Relaxed structures from a DFT study of a Si vacancy near the interface of SiO2 on Si(001) under 1.5% biaxial compression

They can include metastable forms and reference structures, such as a clean host or a free molecule. Learned potentials proposed many of the starting structures, and made any amorphous part.

A periodic cell (H6O69Si132, net moment 2 μB), relaxed in HSE06:
207
Lattice="10.7253 0 0 0 10.7253 0 0.5164 0.1638 30.357" pbc="T T T"
O 2.78 8.095 0.191
O 8.184 2.708 0.282
Si 4.37 4.081 0.655
Si 1.634 7.012 0.651
Si 3.891 9.211 0.666
Si 1.273 1.337 0.761
Si 7.146 1.558 0.831
Si 7.343 7.316 0.85
Si 9.019 9.024 0.846
Si 9.296 3.769 0.865
Si 2.792 5.354 1.905
Si 2.795 0.078 2.011
Si 8.214 5.484 2.041
Si 0.109 8.115 2.043
Si 5.489 8.131 2.029
Si 5.604 2.769 2.12
Si 8.19 0.021 2.212
Si 10.752 2.617 2.244
Si 4.165 1.406 3.392
Si 1.467 4.065 3.395
Si 4.15 6.698 3.355
Si 1.447 9.475 3.414
Si 6.889 4.154 3.478
Si 9.58 6.73 3.466
Si 6.742 9.462 3.498
Si 9.477 1.34 3.655
Si 2.795 8.074 4.736
Si 5.453 0.092 4.846
Si 2.818 2.737 4.77
Si 0.166 5.394 4.843
Si 5.49 5.435 4.822
Si 8.163 8.083 4.786
Si 8.172 2.82 4.917
Si 0.151 10.728 4.9
Si 4.118 9.419 6.148
Si 1.479 1.409 6.181
Si 6.809 1.429 6.201
Si 4.15 4.072 6.166
Si 1.479 6.756 6.197
Si 6.843 6.771 6.211
Si 9.496 9.391 6.208
Si 9.529 4.166 6.31
Si 2.813 0.048 7.522
Si 8.157 0.047 7.535
Si 5.476 8.105 7.545
Si 10.85 2.716 7.576
Si 5.496 2.764 7.562
Si 2.823 5.41 7.554
Si 10.829 8.072 7.6
Si 8.2 5.581 7.729
Si 9.516 1.336 8.93
Si 4.141 1.396 8.875
Si 1.459 4.072 8.91
Si 6.871 4.072 8.938
Si 4.179 6.731 8.934
Si 1.498 9.413 8.888
Si 6.823 9.439 8.894
Si 9.486 7.029 9.25
Si 2.789 2.687 10.279
Si 8.174 2.677 10.303
Si 5.537 5.388 10.3
Si 10.842 5.397 10.314
Si 2.799 8.048 10.287
Si 10.799 10.62 10.263
Si 5.455 10.766 10.25
Si 9.384 8.931 11.223
Si 1.464 1.266 11.6
Si 6.802 1.314 11.648
Si 4.208 3.979 11.639
Si 6.922 6.704 11.649
Si 4.142 9.418 11.629
Si 9.548 3.997 11.669
Si 1.545 6.613 11.675
Si 8.105 10.419 12.712
Si 10.752 7.894 12.87
Si 5.515 8.052 12.914
Si 10.893 2.597 12.972
Si 2.911 5.288 13.041
Si 8.198 5.324 13.038
Si 2.799 10.721 13.043
Si 5.489 2.663 13.094
Si 9.449 1.096 14.045
Si 1.382 9.236 14.185
Si 4.265 6.713 14.337
Si 1.545 3.92 14.36
Si 9.516 6.644 14.441
Si 6.808 9.318 14.355
Si 4.129 1.33 14.494
Si 6.86 4.032 14.45
Si 8.243 2.478 15.517
Si 10.716 10.509 15.497
Si 2.762 7.991 15.587
Si 10.927 5.261 15.697
Si 5.726 5.616 15.814
Si 8.128 8 15.783
Si 5.499 10.672 15.779
Si 3 2.857 15.905
O 1.024 0.815 16.236
Si 9.9 3.511 16.804
Si 7.147 1.083 17.034
Si 4.173 4.495 17.014
Si 1.762 6.421 17.001
Si 3.911 9.433 16.995
Si 9.265 9.546 17.041
Si 0.775 1.936 17.377
O 2.295 2.51 17.399
O 2.98 5.485 17.548
Si 6.811 6.987 17.457
O 8.215 10.688 17.574
H 3.006 10.401 17.668
H 9.336 3.883 18.108
O 6.665 1.948 18.325
O 4.936 3.929 18.331
O 1.103 7.092 18.323
O 9.841 8.815 18.387
Si 5.237 8.375 18.565
O 10.963 1.206 18.714
Si 6.22 3.308 19.067
O 9.474 6.264 19.131
Si 10.501 7.522 19.112
O 7.461 4.349 19.151
Si 7.896 5.906 19.344
O 5.813 9.667 19.424
O 4.622 7.367 19.715
Si 10.718 1.22 20.306
O 5.763 2.993 20.565
O 10.935 7.964 20.602
O 9.147 1.166 20.729
O 0.631 2.578 20.859
O 7.653 6.246 20.93
Si 5.502 10.224 20.919
O 0.691 10.602 20.887
O 4.491 0.751 20.988
O 3.192 2.99 21.257
Si 4.449 7.498 21.326
Si 4.62 2.295 21.453
Si 10.779 9.267 21.541
O 6.881 10.719 21.569
O 2.939 7.108 21.725
O 4.807 9.02 21.746
Si 8.441 0.201 21.833
Si 1.704 3.274 21.829
O 1.444 4.883 21.778
O 9.189 9.497 21.762
O 5.425 6.519 22.145
Si 6.935 6.01 22.37
Si 2.245 5.981 22.645
O 6.923 4.455 22.828
O 5.136 2.463 22.98
O 0.776 9.052 22.956
O 8.628 0.814 23.309
O 1.466 2.639 23.292
O 3.39 5.158 23.43
O 7.597 6.854 23.587
Si 6.136 3.43 23.81
O 1.322 6.652 23.778
H 1.891 3.022 24.063
Si 0.642 8.049 24.206
O 9.835 7.75 24.526
O 7.154 2.511 24.647
Si 7.999 1.146 24.75
O 5.3 4.282 24.903
Si 8.432 7.124 24.947
Si 3.875 5.022 24.952
O 7.049 10.646 25.241
O 1.326 8.708 25.488
O 2.739 4.1 25.65
O 4.009 6.466 25.643
O 9.22 1.387 25.777
O 8.633 5.733 25.766
O 7.751 8.198 25.95
O 5.266 8.771 26.094
Si 6.744 9.423 26.256
H 2.81 10.559 26.332
O 0.747 2.641 26.504
Si 4.405 7.564 26.76
Si 2.057 9.377 26.759
Si 9.97 2.199 26.943
Si 2.025 3.505 26.965
O 9.16 3.566 27.262
Si 8.835 5.154 27.264
O 3.069 8.245 27.357
O 3.076 2.545 27.721
O 5.21 4.119 27.76
O 6.871 10.015 27.767
O 1.641 4.724 27.944
O 5.247 6.785 27.907
O 0.966 9.813 27.868
O 10.056 5.965 27.979
O 5.359 1.431 28.09
O 7.487 5.392 28.11
O 10.095 1.195 28.208
Si 4.529 2.78 28.378
Si 5.919 5.417 28.444
Si 6.106 0.211 28.856
Si 0.575 5.47 28.896
Si 10.814 10.654 28.926
O 9.747 9.657 29.628
O 1.348 6.656 29.668
O 5.036 10.029 29.661
H 7.592 7.24 29.772
O 7.134 0.883 29.893
O 4.404 3.068 29.966
O 10.718 4.415 29.959
O 5.702 5.315 30.054
O 0.997 0.445 30.152
H 2.339 2.529 30.235

A periodic cell (H6O69Si132, charge -1, net moment 1 μB), relaxed in HSE06:
207
Lattice="10.7253 0 0 0 10.7253 0 0.5164 0.1638 30.357" pbc="T T T"
O 2.815 8.089 0.19
O 8.215 2.702 0.288
Si 4.412 4.079 0.665
Si 1.671 7.006 0.663
Si 3.925 9.204 0.677
Si 1.315 1.335 0.768
Si 7.177 1.554 0.844
Si 9.328 3.761 0.877
Si 7.398 7.311 0.862
Si 9.072 9.021 0.868
Si 2.834 5.349 1.912
Si 2.83 0.07 2.026
Si 5.537 8.128 2.03
Si 5.642 2.769 2.137
Si 8.257 5.477 2.06
Si 0.165 8.112 2.07
Si 8.222 0.012 2.22
Si 0.062 2.606 2.248
Si 4.201 1.401 3.408
Si 1.508 4.053 3.395
Si 4.208 6.692 3.356
Si 6.934 4.147 3.501
Si 9.624 6.728 3.482
Si 1.515 9.461 3.452
Si 6.776 9.458 3.516
Si 9.519 1.32 3.656
Si 2.855 2.733 4.785
Si 0.221 5.387 4.843
Si 5.534 5.439 4.842
Si 2.9 8.073 4.771
Si 8.201 8.081 4.801
Si 5.489 0.091 4.873
Si 8.217 2.79 4.921
Si 0.191 10.716 4.912
Si 1.524 1.391 6.192
Si 6.846 1.424 6.229
Si 4.191 4.069 6.179
Si 1.561 6.745 6.178
Si 6.887 6.773 6.237
Si 4.217 9.41 6.233
Si 9.532 9.387 6.226
Si 9.585 4.13 6.285
Si 8.196 0.051 7.568
Si 0.175 2.706 7.581
Si 5.526 2.767 7.588
Si 2.887 5.417 7.575
Si 0.18 8.045 7.555
Si 2.834 10.752 7.555
Si 8.254 5.522 7.682
Si 5.625 8.134 7.669
Si 9.559 1.348 8.944
Si 4.169 1.385 8.889
Si 1.524 4.048 8.909
Si 1.465 9.428 8.914
Si 6.889 4.099 8.958
Si 4.229 6.757 8.967
Si 9.574 6.931 9.117
Si 7.034 9.447 9.101
Si 2.817 2.67 10.298
Si 8.175 2.676 10.305
Si 10.871 5.351 10.28
Si 5.634 5.488 10.35
Si 2.792 8.065 10.287
Si 10.653 10.511 10.303
Si 5.476 10.767 10.275
Si 8.831 8.68 11.011
Si 1.396 1.229 11.546
Si 4.216 4.051 11.624
Si 4.129 9.425 11.645
Si 6.77 1.355 11.675
Si 9.524 4.02 11.666
Si 1.474 6.656 11.651
Si 7.064 6.908 11.652
Si 8.034 10.411 12.72
Si 10.555 7.909 12.752
Si 10.859 2.585 12.94
Si 5.479 8.042 12.941
Si 2.853 5.321 13.022
Si 8.148 5.344 13.033
Si 2.731 10.719 13.021
Si 5.431 2.7 13.104
Si 9.397 1.099 14.021
Si 1.255 9.219 14.095
Si 1.502 3.922 14.325
Si 4.198 6.734 14.338
Si 6.823 4.05 14.443
Si 9.479 6.645 14.434
Si 6.733 9.348 14.383
Si 4.067 1.332 14.476
Si 8.188 2.475 15.5
Si 2.657 8.006 15.544
Si 10.66 10.51 15.469
Si 10.886 5.252 15.679
Si 5.676 5.628 15.804
Si 8.081 8.009 15.77
Si 5.416 10.686 15.804
Si 2.957 2.872 15.878
O 0.99 0.784 16.229
Si 9.854 3.498 16.781
Si 7.094 1.086 17.027
Si 4.131 4.504 17
Si 1.715 6.42 16.975
Si 3.811 9.429 16.986
Si 9.214 9.552 17.024
Si 0.735 1.927 17.345
O 2.248 2.516 17.372
Si 6.76 7.005 17.44
O 2.945 5.505 17.536
O 8.162 10.691 17.572
H 2.919 10.368 17.717
H 9.313 3.87 18.098
O 6.637 1.959 18.33
O 4.882 3.926 18.327
O 1.059 7.09 18.306
O 9.806 8.835 18.38
Si 5.174 8.373 18.538
O 10.944 1.22 18.707
Si 6.178 3.321 19.052
O 7.412 4.369 19.142
O 9.428 6.279 19.117
Si 10.46 7.533 19.086
Si 7.847 5.928 19.323
O 5.747 9.673 19.401
O 4.597 7.364 19.718
Si 10.698 1.224 20.292
O 5.73 3.011 20.56
O 10.906 7.965 20.582
O 9.127 1.165 20.721
O 0.606 2.575 20.873
O 7.626 6.259 20.922
Si 5.473 10.224 20.899
O 0.67 10.605 20.876
O 4.47 0.756 20.996
O 3.168 2.987 21.281
Si 4.434 7.501 21.324
Si 4.603 2.301 21.453
Si 10.762 9.265 21.522
O 6.863 10.707 21.541
O 2.926 7.107 21.732
O 4.787 9.024 21.744
Si 8.419 0.198 21.818
Si 1.678 3.272 21.838
O 1.424 4.882 21.786
O 9.175 9.497 21.763
O 5.411 6.53 22.16
Si 6.923 6.018 22.363
Si 2.231 5.979 22.647
O 6.917 4.461 22.821
O 0.772 9.048 22.933
O 5.134 2.464 22.978
O 8.6 0.815 23.295
O 1.432 2.65 23.309
O 3.376 5.157 23.434
O 7.598 6.851 23.585
Si 6.135 3.434 23.802
O 1.307 6.651 23.781
H 1.871 3.032 24.071
Si 0.64 8.059 24.192
O 9.831 7.777 24.52
O 7.151 2.518 24.645
Si 8 1.153 24.745
O 5.301 4.287 24.896
Si 8.438 7.128 24.941
Si 3.877 5.026 24.951
O 7.059 10.652 25.253
O 1.338 8.722 25.466
O 4.021 6.472 25.636
O 2.749 4.103 25.659
O 9.235 1.404 25.755
O 8.664 5.742 25.76
O 7.75 8.195 25.948
O 5.273 8.779 26.106
Si 6.755 9.426 26.266
H 2.83 10.555 26.324
O 0.768 2.636 26.517
Si 2.066 9.378 26.746
Si 4.413 7.564 26.761
Si 9.983 2.2 26.938
Si 2.045 3.503 26.978
O 9.178 3.571 27.253
Si 8.861 5.161 27.26
O 3.069 8.239 27.347
O 3.105 2.547 27.727
O 5.239 4.117 27.756
O 0.972 9.817 27.846
O 6.895 10.012 27.776
O 5.254 6.781 27.905
O 1.663 4.723 27.952
O 10.084 5.965 27.979
O 5.386 1.427 28.087
O 7.507 5.405 28.093
O 10.093 1.185 28.194
Si 4.561 2.778 28.381
Si 5.942 5.418 28.443
Si 6.131 0.212 28.867
Si 0.598 5.471 28.908
Si 10.841 10.662 28.922
O 9.796 9.663 29.647
O 1.373 6.654 29.679
O 5.059 10.029 29.665
H 7.654 7.233 29.782
O 7.158 0.89 29.898
O 4.452 3.066 29.967
O 10.736 4.41 29.959
O 1.054 0.478 30.108
O 5.738 5.313 30.051
H 2.4 2.544 30.273

A periodic cell (H6O69Si132, charge -1, net moment 1 μB), relaxed in HSE06:
207
Lattice="10.7253 0 0 0 10.7253 0 0.5164 0.1638 30.357" pbc="T T T"
O 2.783 8.064 0.164
O 8.189 2.671 0.26
Si 4.369 4.046 0.641
Si 1.635 6.983 0.631
Si 3.898 9.176 0.646
Si 1.28 1.298 0.747
Si 7.15 1.521 0.811
Si 9.299 3.736 0.845
Si 7.345 7.265 0.837
Si 9.018 8.972 0.822
Si 2.784 5.316 1.874
Si 2.808 0.042 1.994
Si 8.215 5.435 2.033
Si 0.116 8.081 2.029
Si 5.491 8.091 2.009
Si 5.601 2.721 2.096
Si 0.038 2.591 2.216
Si 8.187 10.691 2.178
Si 4.143 6.653 3.317
Si 4.168 1.369 3.389
Si 1.478 4.026 3.378
Si 9.587 6.69 3.448
Si 1.472 9.432 3.398
Si 6.891 4.086 3.459
Si 6.735 9.427 3.484
Si 9.494 1.276 3.596
Si 2.82 8.03 4.729
Si 2.818 2.699 4.771
Si 0.18 5.349 4.821
Si 5.459 5.365 4.767
Si 8.162 8.046 4.758
Si 5.446 0.052 4.853
Si 8.172 2.709 4.868
Si 0.186 10.71 4.861
Si 6.806 6.695 6.119
Si 9.522 9.382 6.139
Si 1.498 1.366 6.198
Si 6.81 1.371 6.222
Si 4.145 4.03 6.174
Si 9.55 4.034 6.216
Si 1.496 6.717 6.178
Si 4.127 9.376 6.174
Si 8.164 5.411 7.528
Si 10.807 8.036 7.531
Si 5.532 8.052 7.531
Si 8.188 10.703 7.531
Si 0.135 2.671 7.591
Si 5.488 2.718 7.58
Si 2.836 5.392 7.568
Si 2.793 10.709 7.567
Si 4.203 1.289 8.903
Si 1.426 4.091 8.921
Si 6.847 4.073 8.936
Si 4.206 6.725 8.947
Si 9.202 7.011 8.903
Si 7.136 9.11 8.893
Si 1.407 9.377 8.924
Si 9.509 1.3 8.952
Si 10.691 5.514 10.235
Si 5.634 10.602 10.233
Si 2.832 2.689 10.29
Si 8.163 2.683 10.298
Si 2.795 8.058 10.278
Si 5.657 5.512 10.351
Si 10.707 10.57 10.354
Si 9.17 9.045 11.522
Si 1.443 1.284 11.584
Si 4.234 4.076 11.616
Si 9.511 4.062 11.646
Si 1.438 6.684 11.63
Si 7.151 6.984 11.587
Si 4.169 9.418 11.623
Si 6.792 1.331 11.662
Si 10.891 2.671 12.944
Si 10.722 7.974 12.933
Si 5.552 8.075 12.923
Si 8.098 10.603 12.928
Si 2.862 5.363 12.989
Si 8.176 5.413 13.025
Si 2.812 10.759 13.02
Si 5.469 2.722 13.081
Si 9.458 1.272 14.164
Si 1.393 9.295 14.204
Si 1.539 3.98 14.336
Si 4.236 6.78 14.311
Si 6.859 4.102 14.436
Si 6.755 9.383 14.423
Si 4.122 1.376 14.487
Si 9.515 6.672 14.473
Si 10.726 10.582 15.51
Si 8.228 2.617 15.623
Si 2.767 8.054 15.609
Si 10.938 5.299 15.714
Si 5.694 5.666 15.783
Si 8.118 8.045 15.799
Si 5.461 10.738 15.837
Si 2.99 2.911 15.882
O 1.059 0.826 16.301
Si 9.926 3.585 16.888
Si 4.168 4.54 16.996
Si 1.772 6.467 17.001
Si 3.889 9.483 17.05
Si 9.262 9.595 17.037
Si 7.136 1.137 17.066
Si 0.794 1.981 17.399
O 2.305 2.579 17.397
Si 6.791 7.017 17.442
O 2.989 5.533 17.562
O 8.217 10.741 17.58
H 2.967 10.395 17.776
H 9.5 3.977 18.241
O 4.937 3.95 18.304
O 1.096 7.12 18.329
O 6.653 1.95 18.399
O 9.853 8.876 18.393
Si 5.241 8.398 18.571
O 10.998 1.258 18.75
Si 6.206 3.343 19.07
O 7.457 4.373 19.143
O 9.448 6.324 19.131
Si 10.492 7.567 19.101
Si 7.873 5.938 19.325
O 5.845 9.672 19.449
O 4.632 7.388 19.733
Si 10.707 1.245 20.326
O 5.721 3.075 20.574
O 10.934 7.99 20.6
O 9.129 1.169 20.725
O 0.582 2.602 20.924
O 7.633 6.256 20.923
Si 5.504 10.245 20.924
O 0.679 10.63 20.919
O 4.502 0.782 20.966
O 3.157 2.983 21.279
Si 4.452 7.527 21.336
Si 4.605 2.322 21.447
Si 10.771 9.281 21.545
O 6.87 10.738 21.607
O 2.943 7.126 21.735
Si 8.435 0.209 21.837
O 1.437 4.904 21.788
O 4.789 9.054 21.758
O 9.179 9.503 21.77
Si 1.681 3.293 21.86
O 5.426 6.556 22.174
Si 6.932 6.022 22.364
Si 2.253 5.995 22.647
O 6.914 4.468 22.834
O 5.128 2.47 22.977
O 0.767 9.056 22.96
O 8.644 0.823 23.311
O 1.451 2.683 23.336
O 3.398 5.158 23.422
O 7.621 6.857 23.574
Si 6.133 3.431 23.805
O 1.342 6.661 23.793
H 1.899 3.065 24.093
Si 0.653 8.056 24.211
O 9.853 7.742 24.549
O 7.149 2.505 24.639
Si 7.994 1.139 24.744
O 5.297 4.274 24.907
Si 3.871 5.012 24.946
Si 8.444 7.112 24.941
O 7.043 10.631 25.218
O 1.345 8.727 25.481
O 2.728 4.085 25.63
O 3.997 6.451 25.645
O 8.632 5.715 25.75
O 9.205 1.367 25.784
O 7.753 8.185 25.938
O 5.268 8.748 26.078
Si 6.744 9.408 26.237
H 2.836 10.558 26.352
O 0.743 2.616 26.497
Si 4.407 7.547 26.757
Si 2.073 9.377 26.763
Si 9.968 2.177 26.944
Si 2.022 3.484 26.95
Si 8.837 5.136 27.248
O 9.161 3.548 27.253
O 3.077 8.235 27.356
O 3.081 2.524 27.69
O 5.213 4.096 27.741
O 6.873 9.998 27.744
O 1.641 4.703 27.925
O 5.25 6.763 27.898
O 0.975 9.804 27.863
O 10.06 5.95 27.952
O 5.356 1.405 28.065
O 7.487 5.371 28.089
O 10.095 1.172 28.207
Si 4.531 2.756 28.356
Si 5.921 5.392 28.433
Si 6.104 0.187 28.837
Si 0.573 5.451 28.877
Si 10.806 10.624 28.926
O 1.344 6.639 29.642
O 9.74 9.609 29.598
O 5.038 9.997 29.634
H 7.594 7.189 29.759
O 7.138 0.861 29.861
O 4.399 3.041 29.94
O 10.707 4.392 29.928
O 5.706 5.279 30.039
O 0.973 0.402 30.164
H 2.343 2.46 30.185

A periodic cell (H6O69Si132, charge -2), relaxed in HSE06:
207
Lattice="10.7253 0 0 0 10.7253 0 0.5164 0.1638 30.357" pbc="T T T"
O 2.816 8.09 0.19
O 8.216 2.702 0.289
Si 4.415 4.082 0.677
Si 1.674 7.007 0.676
Si 3.926 9.205 0.688
Si 1.319 1.339 0.779
Si 7.178 1.556 0.856
Si 9.327 3.762 0.887
Si 7.403 7.317 0.869
Si 9.078 9.026 0.879
Si 2.837 5.351 1.924
Si 2.829 0.07 2.037
Si 5.54 8.13 2.039
Si 5.643 2.772 2.149
Si 8.259 5.481 2.067
Si 0.167 8.114 2.082
Si 8.222 0.014 2.23
Si 0.059 2.604 2.256
Si 4.201 1.401 3.418
Si 1.507 4.053 3.404
Si 4.212 6.696 3.369
Si 6.937 4.153 3.512
Si 9.623 6.731 3.494
Si 1.515 9.461 3.468
Si 6.777 9.459 3.528
Si 9.517 1.32 3.67
Si 2.854 2.733 4.794
Si 2.905 8.076 4.785
Si 8.201 8.083 4.818
Si 5.489 0.092 4.883
Si 8.218 2.795 4.932
Si 0.221 5.389 4.852
Si 5.541 5.447 4.859
Si 0.183 10.711 4.929
Si 1.52 1.39 6.2
Si 6.85 1.425 6.237
Si 4.192 4.073 6.186
Si 1.559 6.752 6.187
Si 9.581 4.138 6.299
Si 6.892 6.781 6.265
Si 4.225 9.408 6.251
Si 9.526 9.385 6.254
Si 8.173 0.046 7.587
Si 0.172 2.707 7.585
Si 5.523 2.767 7.591
Si 2.885 5.418 7.58
Si 0.172 8.029 7.574
Si 2.832 10.751 7.56
Si 8.271 5.536 7.707
Si 5.641 8.154 7.698
Si 9.554 1.346 8.945
Si 4.16 1.39 8.896
Si 1.525 4.043 8.916
Si 1.46 9.427 8.919
Si 6.891 4.1 8.959
Si 4.229 6.763 8.968
Si 9.575 6.943 9.172
Si 7.055 9.443 9.165
Si 5.47 0.056 10.258
Si 2.813 2.669 10.292
Si 8.17 2.674 10.311
Si 10.886 5.346 10.268
Si 2.787 8.061 10.294
Si 10.644 10.508 10.307
Si 5.622 5.478 10.35
Si 8.777 8.651 10.938
Si 1.393 1.228 11.54
Si 4.207 4.045 11.628
Si 7.052 6.899 11.639
Si 4.13 9.434 11.635
Si 6.761 1.355 11.685
Si 9.531 4.022 11.657
Si 1.473 6.652 11.666
Si 10.529 7.917 12.703
Si 8.032 10.389 12.672
Si 10.852 2.579 12.936
Si 5.481 8.049 12.933
Si 2.854 5.321 13.017
Si 8.156 5.35 13.024
Si 2.723 10.711 13.018
Si 5.429 2.701 13.097
Si 9.381 1.081 13.996
Si 1.239 9.198 14.072
Si 1.499 3.921 14.32
Si 4.199 6.739 14.33
Si 6.827 4.051 14.43
Si 9.498 6.651 14.417
Si 6.734 9.364 14.368
Si 4.065 1.329 14.47
Si 10.653 10.5 15.446
Si 8.186 2.466 15.482
Si 2.649 8.004 15.533
Si 10.878 5.248 15.677
Si 8.082 8.009 15.745
Si 5.677 5.625 15.792
Si 5.41 10.68 15.802
Si 2.954 2.869 15.867
O 0.984 0.765 16.224
Si 9.848 3.487 16.767
Si 7.093 1.082 17.015
Si 4.13 4.502 16.985
Si 1.715 6.413 16.964
Si 3.803 9.424 16.981
Si 9.209 9.549 17.004
Si 0.731 1.919 17.326
O 2.244 2.506 17.363
Si 6.761 7.008 17.423
O 2.948 5.502 17.535
O 8.163 10.688 17.568
H 2.916 10.35 17.737
H 9.313 3.848 18.092
O 6.645 1.956 18.328
O 4.88 3.921 18.318
O 1.063 7.081 18.304
O 9.805 8.833 18.368
Si 5.175 8.369 18.524
O 10.949 1.223 18.704
Si 6.178 3.32 19.038
O 7.41 4.371 19.143
O 9.427 6.278 19.117
Si 10.46 7.531 19.069
Si 7.842 5.933 19.306
O 5.749 9.666 19.4
O 4.603 7.362 19.718
Si 10.697 1.224 20.281
O 5.728 3.012 20.55
O 10.903 7.964 20.571
O 9.126 1.164 20.718
O 0.6 2.571 20.882
O 7.624 6.263 20.915
Si 5.473 10.221 20.891
O 0.666 10.606 20.874
O 4.47 0.755 20.994
O 3.166 2.984 21.282
Si 4.438 7.502 21.319
Si 4.606 2.301 21.442
Si 10.758 9.261 21.508
O 6.861 10.707 21.543
O 2.93 7.106 21.733
O 4.785 9.026 21.744
Si 8.418 0.196 21.811
Si 1.677 3.268 21.838
O 1.425 4.879 21.791
O 9.172 9.495 21.76
O 5.413 6.537 22.167
Si 6.927 6.023 22.354
Si 2.234 5.979 22.645
O 6.919 4.466 22.82
O 0.768 9.044 22.922
O 5.135 2.467 22.97
O 8.601 0.809 23.292
O 1.436 2.65 23.312
O 3.377 5.156 23.436
O 7.607 6.851 23.582
Si 6.136 3.435 23.795
O 1.31 6.652 23.78
H 1.876 3.038 24.072
Si 0.643 8.062 24.186
O 9.836 7.78 24.527
O 7.153 2.518 24.637
Si 8.003 1.155 24.741
O 5.302 4.282 24.894
Si 8.441 7.131 24.94
Si 3.88 5.026 24.951
O 7.062 10.656 25.257
O 1.346 8.731 25.454
O 4.029 6.473 25.633
O 9.24 1.411 25.747
O 2.75 4.108 25.663
O 8.667 5.747 25.762
O 7.75 8.199 25.945
O 5.275 8.782 26.109
Si 6.756 9.43 26.271
H 2.836 10.557 26.328
O 0.772 2.64 26.52
Si 2.067 9.38 26.743
Si 4.416 7.564 26.762
Si 9.986 2.202 26.937
Si 2.049 3.507 26.985
O 9.179 3.573 27.248
Si 8.865 5.165 27.262
O 3.068 8.236 27.341
O 3.11 2.552 27.728
O 5.245 4.118 27.756
O 0.967 9.817 27.837
O 6.895 10.015 27.78
O 5.256 6.781 27.904
O 1.665 4.727 27.957
O 10.089 5.967 27.979
O 5.386 1.427 28.089
O 7.509 5.408 28.09
O 10.091 1.182 28.186
Si 4.566 2.781 28.387
Si 5.944 5.419 28.449
Si 6.131 0.214 28.877
Si 0.599 5.472 28.918
Si 10.846 10.666 28.923
O 1.375 6.654 29.686
O 9.807 9.67 29.654
O 5.059 10.029 29.668
H 7.66 7.242 29.786
O 7.159 0.895 29.901
O 4.459 3.071 29.969
O 10.731 4.407 29.957
O 1.076 0.495 30.085
O 5.74 5.314 30.053
H 2.412 2.555 30.298
